Relaxed crystal structures

In2Ta4O11 (R-3c), relaxed in HSE06:
{"group": "R-3c", "cell": {"a": 6.317, "c": 37.118}, "sites": [["Ta", "18e", 0.3592, 0, 0.25], ["Ta", "6b", 0, 0, 0], ["In", "12c", 0, 0, 0.1684], ["O", "36f", 0.4449, 0.0626, 0.3011], ["O", "18e", 0.7569, 0, 0.25], ["O", "12c", 0, 0, 0.0936]]}

Tl2Ta4O11 (R-3c), relaxed in HSE06:
{"group": "R-3c", "cell": {"a": 6.32, "c": 37.282}, "sites": [["Ta", "18e", 0.3634, 0, 0.25], ["Ta", "6b", 0, 0, 0], ["Tl", "12c", 0, 0, 0.173], ["O", "36f", 0.4445, 0.0653, 0.3009], ["O", "18e", 0.7555, 0, 0.25], ["O", "12c", 0, 0, 0.0933]]}

Tl2Ta4O11 (C2/c), relaxed in HSE06:
{"group": "C2/c", "cell": {"a": 10.786, "b": 6.431, "c": 12.925, "beta": 106.14}, "sites": [["Ta", "4e", 0, 0.3999, 0.75], ["Ta", "8f", 0.1833, 0.9372, 0.7499], ["Ta", "4c", 0.25, 0.25, 0], ["Tl", "8f", 0.9204, 0.75, 0.5181], ["O", "4e", 0, 0.976, 0.75], ["O", "8f", 0.373, 0.1253, 0.7488], ["O", "8f", 0.8445, 0.7492, 0.2797], ["O", "8f", 0.0827, 0.3399, 0.902], ["O", "8f", 0.2412, 0.0098, 0.9027], ["O", "8f", 0.8317, 0.9061, 0.9038]]}

Cu2Ta4O11 (C2/c), relaxed in HSE06:
{"group": "C2/c", "cell": {"a": 10.629, "b": 6.327, "c": 12.966, "beta": 107.02}, "sites": [["Ta", "4e", 0, 0.3955, 0.75], ["Ta", "8f", 0.184, 0.9275, 0.7522], ["Ta", "4c", 0.25, 0.25, 0], ["Cu", "4a", 0, 0, 0], ["Cu", "4d", 0.75, 0.25, 0], ["O", "4e", 0, 0.9646, 0.75], ["O", "8f", 0.3701, 0.1163, 0.75], ["O", "8f", 0.8442, 0.7599, 0.2765], ["O", "8f", 0.0844, 0.339, 0.9012], ["O", "8f", 0.2404, 0.986, 0.91], ["O", "8f", 0.8428, 0.8965, 0.9061]]}

Cu2Ta4O11 (C2221), relaxed in HSE06:
{"group": "C222_1", "cell": {"a": 6.356, "b": 10.582, "c": 12.47}, "sites": [["Ta", "4a", 0.3404, 0, 0], ["Ta", "8c", 0.8107, 0.1827, 0.0046], ["Ta", "4b", 0, 0.672, 0.25], ["Cu", "8c", 0.2742, 0.9088, 0.25], ["O", "4a", 0.7766, 0, 0], ["O", "8c", 0.6221, 0.3698, -0.0024], ["O", "8c", -0.004, 0.3378, 0.0272], ["O", "8c", 0.386, 0.0305, 0.1564], ["O", "8c", 0.7416, 0.1828, 0.153], ["O", "8c", 0.8472, 0.791, 0.1563]]}

Cu2Ta4O11 (P21/c), relaxed in r2SCAN:
{"group": "P2_1/n", "cell": {"a": 10.659, "b": 6.296, "c": 12.916, "beta": 106.09}, "sites": [["Ta", "4e", 0.0005, 0.3897, 0.7475], ["Ta", "4e", 0.182, 0.9284, 0.7524], ["Ta", "4e", 0.6819, 0.4254, 0.7469], ["Ta", "4e", 0.2487, 0.2744, 0.995], ["Cu", "2a", 0, 0, 0], ["Cu", "2b", 0.5, 0, 0], ["Cu", "4e", 0.7554, 0.2413, -0.0012], ["O", "4e", -0.0006, 0.9752, 0.7501], ["O", "4e", 0.3739, 0.1189, 0.7521], ["O", "4e", 0.8707, 0.6163, 0.746], ["O", "4e", 0.8442, 0.7577, 0.2808], ["O", "4e", 0.3421, 0.2581, 0.2705], ["O", "4e", 0.0793, 0.3421, 0.8999], ["O", "4e", 0.5818, 0.8482, 0.9113], ["O", "4e", 0.236, 0.9908, 0.9102], ["O", "4e", 0.7408, 0.4789, 0.9096], ["O", "4e", 0.8452, 0.8965, 0.908], ["O", "4e", 0.3348, 0.4, 0.9015]]}

Ag2Ta4O11 (C2/c), relaxed in r2SCAN:
{"group": "C2/c", "cell": {"a": 11.258, "b": 6.099, "c": 13.099, "beta": 106.72}, "sites": [["Ta", "4e", 0, 0.3723, 0.75], ["Ta", "8f", 0.1792, 0.9204, 0.7556], ["Ta", "4c", 0.25, 0.25, 0], ["Ag", "4a", 0, 0, 0], ["Ag", "4b", 0, 0.5, 0], ["O", "4e", 0, 1.0153, 0.75], ["O", "8f", 0.3872, 0.1311, 0.7538], ["O", "8f", 0.8417, 0.7515, 0.2781], ["O", "8f", 0.0878, 0.3439, 0.9024], ["O", "8f", 0.2341, -0.0081, 0.9047], ["O", "8f", 0.826, 0.9031, 0.9006]]}

Tl2Ta4O11 (C2/c), relaxed in HSE06:
{"group": "C2/c", "cell": {"a": 11.195, "b": 6.216, "c": 12.952, "beta": 106.78}, "sites": [["Ta", "4e", 0, 0.3715, 0.75], ["Ta", "8f", 0.1783, 0.921, 0.7501], ["Ta", "4c", 0.25, 0.25, 0], ["Tl", "8f", 0.925, 0.7504, 0.5173], ["O", "4e", 0, 0.0114, 0.75], ["O", "8f", 0.3852, 0.132, 0.7516], ["O", "8f", 0.8423, 0.7514, 0.2795], ["O", "8f", 0.0854, 0.339, 0.904], ["O", "8f", 0.2383, 0.9983, 0.9031], ["O", "8f", 0.8255, 0.9061, 0.9014]]}

Tl2Ta4O11 (C2221), relaxed in r2SCAN:
{"group": "C222_1", "cell": {"a": 6.199, "b": 11.278, "c": 12.498}, "sites": [["Ta", "4a", 0.3791, 0, 0], ["Ta", "8c", 0.8329, 0.176, 0.0003], ["Ta", "4b", 0, 0.666, 0.25], ["Tl", "4b", 0, 0.3365, 0.25], ["Tl", "4b", 0, -0.0041, 0.25], ["O", "4a", 0.7342, 0, 0], ["O", "8c", 0.6178, 0.3869, 0.0033], ["O", "8c", 0.0017, 0.3312, 0.0294], ["O", "8c", 0.3944, 0.0392, 0.1526], ["O", "8c", 0.7558, 0.1761, 0.1532], ["O", "8c", 0.8593, 0.78, 0.1514]]}

Cu2Pa4O11 (C2/c), relaxed in r2SCAN:
{"group": "C2/c", "cell": {"a": 11.965, "b": 6.826, "c": 13.996, "beta": 108.6}, "sites": [["Pa", "4e", 0, 0.3851, 0.75], ["Pa", "8f", 0.176, 0.9177, 0.7499], ["Pa", "4c", 0.25, 0.25, 0], ["Cu", "4a", 0, 0, 0], ["Cu", "4d", 0.75, 0.25, 0], ["O", "4e", 0, 0.0004, 0.75], ["O", "8f", 0.374, 0.116, 0.7531], ["O", "8f", 0.8362, 0.7594, 0.2631], ["O", "8f", 0.0885, 0.3533, 0.9064], ["O", "8f", 0.2335, 0.9623, 0.9149], ["O", "8f", 0.8587, 0.9036, 0.9147]]}

Cu2Pa4O11 (C2/c), relaxed in HSE06:
{"group": "C2/c", "cell": {"a": 11.911, "b": 6.791, "c": 14.006, "beta": 108.37}, "sites": [["Pa", "4e", 0, 0.3849, 0.75], ["Pa", "8f", 0.1762, 0.9189, 0.7499], ["Pa", "4c", 0.25, 0.25, 0], ["Cu", "4a", 0, 0, 0], ["Cu", "4d", 0.75, 0.25, 0], ["O", "4e", 0, 0.0018, 0.75], ["O", "8f", 0.3745, 0.1176, 0.7529], ["O", "8f", 0.8375, 0.7584, 0.2667], ["O", "8f", 0.0906, 0.3533, 0.9052], ["O", "8f", 0.2319, 0.9656, 0.9131], ["O", "8f", 0.857, 0.9007, 0.9131]]}
